Relaxed surfaces of La7Se4Ba2S2As3 (I4/mmm)

Miller indices refer to the conventional cell with roughly a = 4.4 Å, c = 55.7 Å. A slab's termination, or an adsorbate's site, needn't be the most stable one. Unless it was free, the lattice is the bulk crystal's, which may come from another functional.

A (001) slab with Ba2S2 beyond the crystal's formula (3 As, 4 Ba, 7 La, 4 S and 4 Se atoms), relaxed in r2SCAN:
22
Lattice="4.379 0 0 0 4.379 0 0 0 47.1536" pbc="T T F"
S 0 0 8.011
Ba 2.19 2.19 8.055
Ba 0 0 11.187
S 2.19 2.19 11.328
Se 0 0 14.388
La 2.19 2.19 14.417
As 2.19 2.19 17.442
La 0 0 17.45
Se 0 0 20.519
La 2.19 2.19 20.496
La 0 0 23.577
As 2.19 2.19 23.577
Se 0 0 26.635
La 2.19 2.19 26.658
La 0 0 29.703
As 2.19 2.19 29.712
La 2.19 2.19 32.737
Se 0 0 32.765
S 2.19 2.19 35.825
Ba 0 0 35.967
S 0 0 39.143
Ba 2.19 2.19 39.099

A (001) slab (3 As, 2 Ba, 7 La, 2 S and 4 Se atoms), relaxed in r2SCAN:
18
Lattice="4.379 0 0 0 4.379 0 0 0 40.6003" pbc="T T F"
Ba 0 0 7.954
S 2.19 2.19 8.1
Se 0 0 11.09
La 2.19 2.19 11.153
La 0 0 14.172
As 2.19 2.19 14.168
Se 0 0 17.241
La 2.19 2.19 17.214
La 0 0 20.3
As 2.19 2.19 20.3
Se 0 0 23.359
La 2.19 2.19 23.386
La 0 0 26.429
As 2.19 2.19 26.433
La 2.19 2.19 29.448
Se 0 0 29.51
S 2.19 2.19 32.5
Ba 0 0 32.646

A (001) slab with Ba2La4S4Se4 beyond the crystal's formula (6 As, 6 Ba, 18 La, 8 S and 12 Se atoms), relaxed in r2SCAN:
50
Lattice="4.379 0 0 0 8.7581 0 0 0 53.2471" pbc="T T F"
Se 2.19 2.19 7.74
Se 2.19 6.569 7.881
La 0 0.077 8.247
La 0 4.302 8.247
S 0 4.438 10.888
S 0 8.699 10.888
Ba 2.19 6.569 11.193
Ba 0 0.103 14.061
Ba 0 4.276 14.061
S 2.19 6.569 14.42
S 2.19 2.19 14.639
Se 0 4.389 17.39
La 2.19 6.569 17.428
Se 0 8.748 17.39
La 2.19 2.19 17.492
As 2.19 2.19 20.509
La 0 4.383 20.502
As 2.19 6.569 20.46
La 0 8.754 20.502
La 2.19 6.569 23.535
Se 0 -0.001 23.565
La 2.19 2.19 23.558
Se 0 4.38 23.565
La 0 0 26.624
As 2.19 2.19 26.634
La 0 4.379 26.624
As 2.19 6.569 26.613
Se 0 0.001 29.682
La 2.19 2.19 29.712
Se 0 4.378 29.682
La 2.19 6.569 29.69
La 0 0.004 32.745
La 0 4.375 32.745
As 2.19 6.569 32.738
As 2.19 2.19 32.787
La 2.19 2.19 35.819
La 2.19 6.569 35.755
Se 0 0.01 35.857
Se 0 4.369 35.857
S 2.19 6.569 38.608
S 2.19 2.19 38.827
Ba 0 4.482 39.186
Ba 0 8.655 39.186
Ba 2.19 2.19 42.054
S 0 0.059 42.359
S 0 4.32 42.359
La 0 4.456 45
La 0 8.681 45
Se 2.19 2.19 45.366
Se 2.19 6.569 45.507
